Relaxed structures: amorphous P5Te66Se29

A learned potential made each cell by melting and quenching, and DFT then relaxed it at 0 K.

A cell of the glass, with its volume free (P4Se29Te65), relaxed in r2SCAN+rVV10:
98
Lattice="15.0992 0 0 0 15.0992 0 0 0 15.0992" pbc="T T T"
Te 11.688 8.725 0.129
Se 14.038 6.572 0.344
Te 9.816 5.06 0.388
P 10.041 10.577 0.63
Se 7.305 13.574 0.564
Se 5.235 14.517 0.773
Te 11.16 1.071 1.037
Te 6.412 7.428 1.573
Te 0.252 9.393 1.7
Te 7.357 4.799 1.776
Te 5.66 10.57 1.87
Te 13.588 12.387 1.984
Te 5.199 1.552 2.398
Te 14.517 3.489 2.561
Se 2.786 1.224 2.771
Se 9.652 10.643 2.776
Te 13.683 15.006 2.796
Te 11.094 5.071 2.86
Te 10.789 7.9 2.902
Se 9.69 15.037 2.877
Te 2.113 4.138 3.078
Se 0.648 11.461 3.161
Se 1.418 6.599 3.88
Te 3.764 10.028 3.887
Te 7.465 8.113 4.169
Te 4.084 12.835 4.203
Te 5.199 6.504 4.634
Te 11.559 0.378 4.659
Te 14.352 5.88 5.006
Te 5.42 0.475 5.189
Te 6.716 11.596 5.233
Te 13.758 9.694 5.381
Te 12.512 12.229 5.416
Te 1.095 1.228 5.846
Se 8.189 4.025 5.929
P 9.62 5.8 6.005
Te 7.626 14.144 5.983
Se 11.794 8.316 6.307
Te 9.292 10.693 6.375
Te 2.236 12.952 6.352
Te 2.657 3.401 6.58
Se 11.473 4.66 6.585
Te 13.73 1.923 6.757
Te 2.387 10.25 6.949
Te 5.409 5.673 7.259
Te 7.612 8.664 7.424
Te 15.072 5.937 7.691
Te 9.3 2.774 7.902
P 12.354 12.482 7.904
Te 10.857 14.505 7.906
Se 9.207 6.78 8.076
Se 14.449 13.338 8.324
Se 6.983 1.693 8.372
Te 12.555 7.048 8.444
Te 3.269 7.093 8.411
Te 4.738 10.857 8.449
Se 2.557 3.307 9.147
Te 14.004 1.233 9.432
Te 13.109 9.611 9.498
Te 6.863 13.853 9.694
P 6.05 3.251 9.759
Se 4.214 1.907 10.083
Te 4.514 8.724 10.286
Se 13.37 3.484 10.405
Se 1.469 11.149 10.634
Te 10.145 14.272 10.654
Te 6.952 11.325 10.83
Te 14.578 12.754 10.849
Te 9.757 10.988 10.998
Te 1.14 8.023 11.268
Te 7.756 5.687 11.38
Se 9.49 8.453 11.384
Te 4.687 5.777 11.511
Te 3.421 12.648 11.479
Se 10.565 5.425 11.595
Se 7.336 3.131 11.653
Se 13.65 8.551 11.759
Te 11.296 2.902 11.929
Te 6.148 0.007 12.085
Te 1.008 5.436 12.129
Te 12.261 14.917 12.279
Se 1.55 0.813 12.532
Te 12.509 10.823 13.249
Te 7.936 8.09 13.519
Te 8.511 14.585 13.514
Te 2.178 13.672 13.682
Te 12.72 4.877 13.922
Se 2.029 2.35 14.219
Te 4.66 5.425 14.209
Se 3.179 9.294 14.209
Te 4.669 2.649 14.379
Se 0.983 10.15 14.511
Se 8.144 10.481 14.464
Te 9.118 2.301 14.654
Se 4.551 11.119 14.682
Te 1.469 5.989 14.762
Se 11.06 12.419 14.935
Te 14.127 2.62 15.036

A cell of the glass, with its volume free (P6Se29Te67), relaxed in r2SCAN+rVV10:
102
Lattice="15.1936 0 0 0 15.1936 0 0 0 15.1936" pbc="T T T"
Te 3.188 5.671 0.081
Se 10.307 5.748 0.082
Te 13.569 15.102 0.052
Te 8.386 2.239 0.265
Se 0.508 13.706 0.512
Te 10.183 0.218 0.615
Te 6.393 11.268 0.564
Te 2.591 1.673 1.155
Te 4.799 3.349 1.198
Se 12.773 11.438 1.185
Te 6.375 0.766 1.667
Te 15.154 7.466 1.834
Te 3.502 7.84 1.873
P 14.662 12.309 1.979
Se 6.948 6.123 2.084
Te 6.272 8.616 2.44
Se 0.971 10.785 2.381
Te 9.433 5.761 2.517
Te 3.806 14.159 2.643
Te 15.025 4.872 2.782
Te 9.413 9.467 2.759
P 12.514 5.124 3.445
Te 8.516 12.009 3.373
Te 11.33 13.003 3.413
Se 13.846 1.986 3.773
Se 14.192 13.51 3.799
Se 4.591 11.973 3.946
Te 9.572 1.776 4.35
Te 1.746 2.519 4.294
Te 6.981 0.79 4.444
Se 12.363 7.072 4.486
Te 4.4 3.527 4.601
Te 15.024 7.651 4.884
Te 2.881 7.986 4.931
Te 14.66 10.449 4.98
Se 12.69 3.518 5.116
Te 2.405 15.108 5.098
Te 10.681 14.684 5.545
Te 5.29 6.587 5.64
Se 8.186 5.613 5.694
Te 3.005 11.878 5.939
Te 6.287 9.1 6.124
Te 9.44 8.039 6.338
Te 13.732 0.256 6.702
Te 10.956 10.858 6.793
Te 9.023 3.624 7.089
Se 0.963 0.646 7.443
Te 4.671 3.447 7.359
Te 15.136 4.405 7.46
Se 2.404 8.777 7.483
Te 6.468 1.279 7.645
Te 13.464 10.03 7.575
Se 11.244 6.898 7.775
Te 4.738 12.329 8.062
Te 8.427 13.845 8.158
Te 4.128 15.001 8.386
Te 2.477 6.68 8.831
Te 10.236 0.947 8.896
Te 6.302 9.052 9.004
Te 13.049 13.974 9.009
Te 0.035 12.264 9.117
Te 14.232 6.298 9.243
Se 9.905 11.119 9.205
Se 8.293 4.662 9.42
Te 0.653 2.595 9.548
Se 11.735 3.224 9.534
Te 5.253 6.619 9.558
P 10.029 7.547 9.616
Te 1.717 14.187 10.444
Se 11.057 9.439 10.457
Te 3.914 2.51 10.614
P 10.144 4.319 10.638
P 8.058 13.841 10.648
Te 3.076 10.269 10.683
Se 11.069 6.34 11.251
Te 14.315 8.892 11.4
Se 6.128 14.723 11.439
Se 9.765 15.093 11.437
Te 6.546 2.086 11.491
Te 0.005 4.562 11.481
Se 7.924 11.839 11.468
Te 2.952 12.528 12.28
Te 1.664 8.584 12.384
Se 9.583 3.318 12.499
Se 6.65 9.153 12.498
Se 12.174 12.369 12.523
Te 13.461 14.597 12.545
Te 12.606 3.478 12.608
Se 0.843 2.197 12.687
Te 4.29 6.204 12.653
Se 6.564 5.126 12.912
P 3.024 2.547 13.009
Te 13.564 10.578 13.712
Te 7.889 7.362 13.796
Te 9.216 13.478 13.931
Te 3.559 0.318 13.999
Se 5.003 10.072 13.977
Te 14.471 6.308 14.371
Se 6.728 13.587 14.552
Te 11.689 7.918 14.846
Te 13.774 3.73 15.126
Te 9.546 9.701 15.105

A cell of the glass, with its volume free (P4Se29Te65), relaxed in r2SCAN+rVV10:
98
Lattice="14.977 0 0 0 14.977 0 0 0 14.977" pbc="T T T"
Te 9.319 3.428 0.06
Se 5.271 2.584 0.379
Se 5.828 8.685 0.384
Se 6.594 6.474 0.642
Te 10.02 0.741 0.676
Te 9.765 10.616 1.094
Te 14.473 8.093 1.277
Te 3.921 0.572 1.539
Te 6.278 12.123 1.527
Te 7.214 3.002 1.947
Te 13.827 12.319 1.897
Te 11.013 7.66 2.005
Te 3.352 8.545 1.994
Te 3.065 5.673 2.233
Te 0.044 5.667 2.386
Te 11.998 4.998 2.6
Te 10.37 12.805 2.679
Se 2.268 13.178 2.923
Te 8.549 6.85 3.101
Te 2.401 2.9 3.49
Te 7.721 13.252 3.617
Te 13.286 10.306 3.724
Se 6.058 10.302 4.136
Te 11.125 1.143 4.271
Te 5.29 5.64 4.373
Se 4.267 8.77 4.446
Te 5.057 2.669 4.595
P 3.041 13.813 4.826
Se 5.028 14.791 4.819
Te 8.255 9.01 4.866
Te 0.679 9.55 4.915
Te 13.481 2.642 5.141
Te 12.357 5.172 5.399
Te 9.461 3.635 5.645
Te 1.214 4.253 5.667
Se 1.616 0.263 5.804
Se 7.614 1.838 6.03
Te 14.194 13.912 5.955
Se 3.4 11.957 6.111
Se 11.515 12.694 6.101
Te 9.557 14.827 6.164
Se 10.918 8.668 6.263
Se 4.471 5.712 6.769
Se 8.341 11.257 6.915
Se 8.256 5.384 7.125
Te 5.186 8.161 7.45
Te 14.337 9.685 7.369
P 10.16 10.068 7.777
Te 1.992 2.508 7.901
P 11.639 11.72 8.137
Se 2.954 8.771 8.431
Te 3.605 13.054 8.383
Se 14.119 5.012 8.523
Te 10.215 6.295 8.533
Se 6.706 10.712 8.537
Se 5.745 1.353 8.561
Te 6.249 13.775 8.721
Te 14.295 13.931 8.7
Te 10.8 2.653 8.946
Te 13.531 2.492 9.048
Te 0.55 11.396 9.115
Te 8.5 8.484 9.321
Te 1.551 4.806 9.457
Se 10.161 12.826 9.49
Se 6.351 7.042 9.982
Se 2.454 0.993 10.383
P 4.523 1.608 10.446
Te 12.699 8.328 10.388
Te 7.48 3.532 10.596
Se 4.727 3.826 10.663
Te 2.805 7.661 11.034
Te 11.903 5.73 11.173
Te 3.574 10.406 11.175
Se 10.217 3.089 11.427
Te 11.374 12.203 11.676
Te 12.731 0.063 12.036
Te 7.845 1.014 11.967
Te 7.562 6.069 12.133
Se 5.302 0.494 12.228
Te 7.219 11.245 12.166
Te 0.137 13.712 12.182
Te 10.903 9.385 12.289
Te 14.768 3.684 12.69
Te 14.965 10.765 12.857
Te 0.061 7.634 13.511
Te 8.588 13.303 13.542
Se 5.589 5.48 13.643
Te 7.921 9.018 13.607
Se 3.986 11.163 13.553
Te 11.379 6.511 13.84
Se 2.553 7.24 13.776
Te 2.103 3.588 14.124
Te 2.167 0.771 14.398
Te 12.474 3.842 14.392
Te 12.627 0.605 14.825
Te 12.404 10.902 14.767
Te 1.698 11.379 14.895
Se 6.529 14.109 14.909

A cell of the glass, with its volume free (P6Se29Te67), relaxed in r2SCAN+rVV10:
102
Lattice="15.1001 0 0 0 15.1001 0 0 0 15.1001" pbc="T T T"
Se 8.902 1.24 0.124
Se 4.489 7.171 0.175
Se 2.878 0.095 0.41
Te 11.377 13.556 0.632
Se 12.854 3.996 0.801
Te 4.545 9.556 1.046
Te 8.366 8.859 1.243
Te 1.505 9.754 1.308
Te 5.705 2.85 1.784
Te 2.751 5.974 1.767
P 9.791 15.04 1.843
Te 9.659 6.546 1.882
Te 13.609 9.593 1.902
Te 7.258 12.844 1.985
Se 11.452 1.467 2.376
Te 14.524 13.691 2.434
Te 13.366 5.618 2.637
Te 0.013 1.938 2.847
Te 10.983 11.161 2.79
Se 2.086 8.061 3.201
Te 1.781 12.643 3.419
P 10.308 3.17 3.455
Te 6.23 7.999 3.501
Te 2.663 1.509 3.643
Se 0.396 4.463 3.579
Te 5.197 13.821 3.621
Se 8.429 1.909 3.99
Se 5.212 4.614 4.078
Se 11.224 8.814 4.159
Te 8.593 11.857 4.216
Te 12.726 13.153 4.597
Te 4.688 9.736 5.094
Te 14.204 9.973 5.181
P 5.584 2.782 5.319
Se 7.65 6.924 5.318
Te 14.868 7.235 5.344
Se 11.578 3.243 5.367
Te 2.27 14.574 5.437
P 7.758 3.227 5.729
Se 6.534 14.547 5.682
Te 10.823 5.793 6.004
Te 9.398 8.7 6.012
Te 1.501 10.908 6.318
Te 13.574 0.009 6.743
Se 10.853 12.063 6.665
Te 10.549 0.963 7.018
Te 1.137 3.374 6.968
P 5.485 13.12 7.138
Se 4.893 3.306 7.447
Te 13.066 6.642 7.362
Se 8.056 1.865 7.546
Te 5.594 9.535 7.625
Se 7.119 11.697 7.849
Te 3.097 1.547 7.979
Te 9.619 13.638 8.258
Se 4.504 6.583 8.436
Se 1.66 9.421 8.386
Te 13.011 11.449 8.35
Te 14.041 2.673 8.585
Se 5.345 14.646 8.851
Te 1.831 5.456 9.126
Te 10.449 9.533 9.161
Te 10.554 5.493 9.297
Te 1.48 13.523 9.293
Te 12.818 14 9.391
Te 8.661 7.44 9.67
Se 11.459 2.042 10.095
Te 0.297 10.707 10.236
Te 3.953 12.839 10.327
Te 14.557 4.685 10.546
P 4.47 7.186 10.528
Se 14.185 8.295 10.61
Te 8.495 2.946 10.779
Se 5.375 9.103 11.013
Te 7.973 0.278 11.067
Se 2.405 6.986 11.339
Te 11.979 9.059 11.549
Se 11.367 12.715 11.584
Te 5.891 3.505 11.776
Se 5.994 6.067 11.855
Te 0.117 14.933 11.873
Te 2.005 2.211 12.022
Te 11.502 5.65 12.068
Te 2.783 10.615 12.331
Te 11.512 2.826 12.523
Te 8.522 10.301 12.591
Te 13.995 12.289 12.804
Se 9.083 6.291 12.983
Te 10.088 14.42 12.96
Te 3.504 14.54 13.065
Te 7.447 12.732 13.24
Te 14.518 4.611 13.866
Se 1.188 11.781 14.024
Te 4.637 12.044 14.187
Te 14.234 0.527 14.399
Te 12.937 8.299 14.577
Se 10.04 9.999 14.597
Te 0.377 7.062 14.71
Te 1.476 2.249 14.803
Te 4.178 3.948 14.877
Te 6.426 0.646 15.025
Te 8.619 4.892 15.005

A cell of the glass, with its volume free (P4Se29Te65), relaxed in r2SCAN+rVV10:
98
Lattice="14.993 0 0 0 14.993 0 0 0 14.993" pbc="T T T"
Te 8.375 3.831 0.066
Te 11.793 1.935 0.294
Se 8.885 7.601 0.758
Te 12.707 9.743 0.926
Te 2.969 11.012 0.913
Se 4.938 8.108 1.246
Te 1.558 8.641 1.208
Te 9.417 9.917 1.903
Se 12.569 13.717 1.855
Se 13.524 4.431 2.121
Te 1.561 14.271 2.053
Te 6.758 4.504 2.277
Te 2.247 4.81 2.308
Te 10.093 13.269 2.253
Te 4.169 2.799 2.765
Te 13.654 11.511 2.815
Te 12.315 6.584 2.913
Te 6.327 11.703 2.862
Te 7.137 0.698 3.224
Te 6.469 7.132 3.156
Te 10.013 5.16 3.501
Se 13.839 1.48 3.784
Te 4.927 14.051 3.83
Te 2.347 1.14 4.012
P 14.139 3.558 4.116
Se 2.202 12.468 4.06
Te 10.755 9.068 4.246
Te 0.033 8.986 4.3
Se 1.145 4.586 4.647
Te 2.883 9.495 4.752
Te 5.935 9.888 4.823
Te 9.887 13.106 4.997
Te 8.726 0.642 5.485
Te 8.925 7.331 5.464
Se 13.225 4.532 5.935
Te 3.472 7.003 5.895
Te 10.719 3.609 6.059
Se 7.729 3.661 6.16
Se 13.847 12.349 6.171
Te 1.16 13.551 6.245
Se 14.547 10.118 6.61
Te 5.778 12.978 6.824
Se 13.16 0.76 7.11
Te 8.428 9.694 7.244
Te 12.396 7.904 7.412
Se 4.598 3.97 7.675
Te 1.393 7.102 7.712
Te 4.127 0.045 7.81
Te 11.098 10.625 8.005
P 6.648 3.445 8.083
Te 10.461 6.06 8.135
Se 9.853 13.096 8.181
Te 10.937 1.519 8.532
Te 6.189 6.696 8.461
Te 2.289 11.281 8.472
Te 1.626 2.352 8.698
Te 14.89 0.101 8.833
Se 7.018 1.42 9.119
Se 6.261 11.793 9.065
P 7.635 4.828 9.531
Se 7.925 8.424 9.464
Te 12.762 3.073 9.969
Te 3.877 9.48 9.99
Te 2.978 13.616 9.965
Se 2.369 7.395 10.05
Te 13.817 11.867 10.14
Te 8.216 13.088 10.135
Se 8.841 2.38 10.294
Te 11.037 5.002 10.796
Te 10.335 10.391 11.032
Te 2.104 3.029 11.295
Te 5.852 4.816 11.32
Te 12.281 13.873 11.357
Te 12.87 9.504 11.625
Te 4.13 1.099 11.765
Se 0.971 11.85 11.789
Te 14.913 5.643 11.872
Se 8.516 6.976 12.319
Te 6.204 13.204 12.89
Te 14.441 0.135 13.007
Se 10.51 1.103 13.18
Te 6.52 2.86 13.215
Te 3.392 10.324 13.152
Te 6.159 10.432 13.202
Se 13.91 3.848 13.385
Te 9.989 13.638 13.508
Se 11.88 7.585 13.578
Se 9.527 10.36 13.579
Se 1.479 6.613 13.694
P 9.729 8.079 13.708
Se 0.001 12.752 13.74
Te 11.426 4.449 14.15
Te 3.401 4.94 14.189
Te 5.543 6.801 14.167
Te 3.49 14.978 14.318
Se 14.839 9.435 14.469
Se 7.652 13.958 14.819
Te 1.305 1.529 14.937

A cell of the glass, with its volume free (P6Se29Te67), relaxed in r2SCAN+rVV10:
102
Lattice="15.1876 0 0 0 15.1876 0 0 0 15.1876" pbc="T T T"
Se 7.386 14.562 0.033
Te 7.432 2.389 0.344
Te 5.374 8.934 0.4
Se 13.581 13.874 1.018
Te 2.525 3.577 1.075
Te 4.481 13.701 1.061
Te 1.722 13.238 1.233
Te 3.048 10.002 1.38
Te 12.186 11.72 1.423
Te 8.894 10.668 1.467
Te 14.502 9.65 1.618
Se 0.071 2.925 1.741
Te 14.078 5.2 1.665
Te 1.538 7.714 2.131
Te 10.168 0.108 2.438
Se 9.133 6.559 2.382
Se 12.697 0.275 2.598
Te 5.057 6.547 2.826
Se 6.812 10.143 2.845
Te 1.175 0.069 3.27
Se 6.887 0.536 3.412
Se 3.624 2.749 3.698
Se 11.079 3.783 3.689
P 11.758 8.64 3.747
Te 4.707 14.22 4.075
Te 5.75 4.336 4.382
Se 12.823 10.507 4.442
P 9.311 6.667 4.504
Te 2.551 11.859 4.499
Te 13.486 2.851 4.738
Se 12.991 6.887 4.727
Te 0.763 8.532 4.759
Te 4.758 8.335 4.939
P 11.19 5.496 5.011
Te 6.267 11.986 5.042
Te 0.142 13.181 4.997
Te 9.876 13.613 4.974
P 2.182 3.525 5.323
Se 10.019 8.712 5.25
Te 7.577 1.871 5.432
Se 0.783 1.746 5.613
Se 7.812 5.819 5.822
Te 12.323 14.524 5.918
Te 2.666 7.03 6.218
Te 7.338 9.398 6.846
Te 13.99 10.681 6.884
Te 11.867 2.369 6.968
Se 3.492 2.832 7.086
Te 3.212 11.023 7.109
Se 11.434 4.986 7.194
Te 8.095 14.972 7.219
Te 4.88 4.915 7.608
Te 5.221 12.874 7.595
Te 8.967 11.385 8.126
Te 14.704 6.863 8.384
Te 12.467 13.314 8.446
Se 1.727 14.599 8.469
Se 6.567 8.025 8.834
Te 14.818 0.731 8.941
Se 11.005 8.058 9.098
Se 8.5 3.347 9.305
Te 4.11 8.602 9.348
Te 6.97 1.378 9.472
Te 0.524 11.126 9.456
Te 10.799 0.037 9.702
Te 0.942 3.17 9.658
Te 13.922 4.878 10.117
Te 0.822 8.493 10.3
Te 4.201 5.145 10.414
Te 9.791 10.121 10.367
Te 3.997 2.348 10.531
P 10.784 6.753 10.9
Te 4.811 10.801 10.926
Te 2.913 14.391 10.851
Te 12.452 1.619 11.264
Te 13.759 11.949 11.286
Se 8.563 7.166 11.545
Se 7.452 13.87 11.563
Te 9.939 3.301 11.755
Se 7.8 5.012 12.286
Se 11.931 8.215 12.258
Se 1.019 15.079 12.342
Te 7.983 11.522 12.725
Te 2.919 10.196 12.845
Te 5.612 2.231 13.236
Te 10.36 13.119 13.165
Te 0.433 12.643 13.304
P 6.292 14.733 13.303
Se 4.171 7.944 13.403
Te 2.061 4.181 13.461
Se 4.499 13.398 13.462
Te 12.782 0.114 13.662
Te 1.105 6.881 13.768
Te 13.824 5.541 14.139
Te 14.848 9.648 14.067
Se 11.891 11.334 14.053
Te 4.728 4.913 14.207
Se 10.984 3.681 14.302
Te 8.754 8.946 14.455
Te 11.262 7.419 14.578
Te 10.246 1.299 14.71
Te 7.805 5.201 14.937
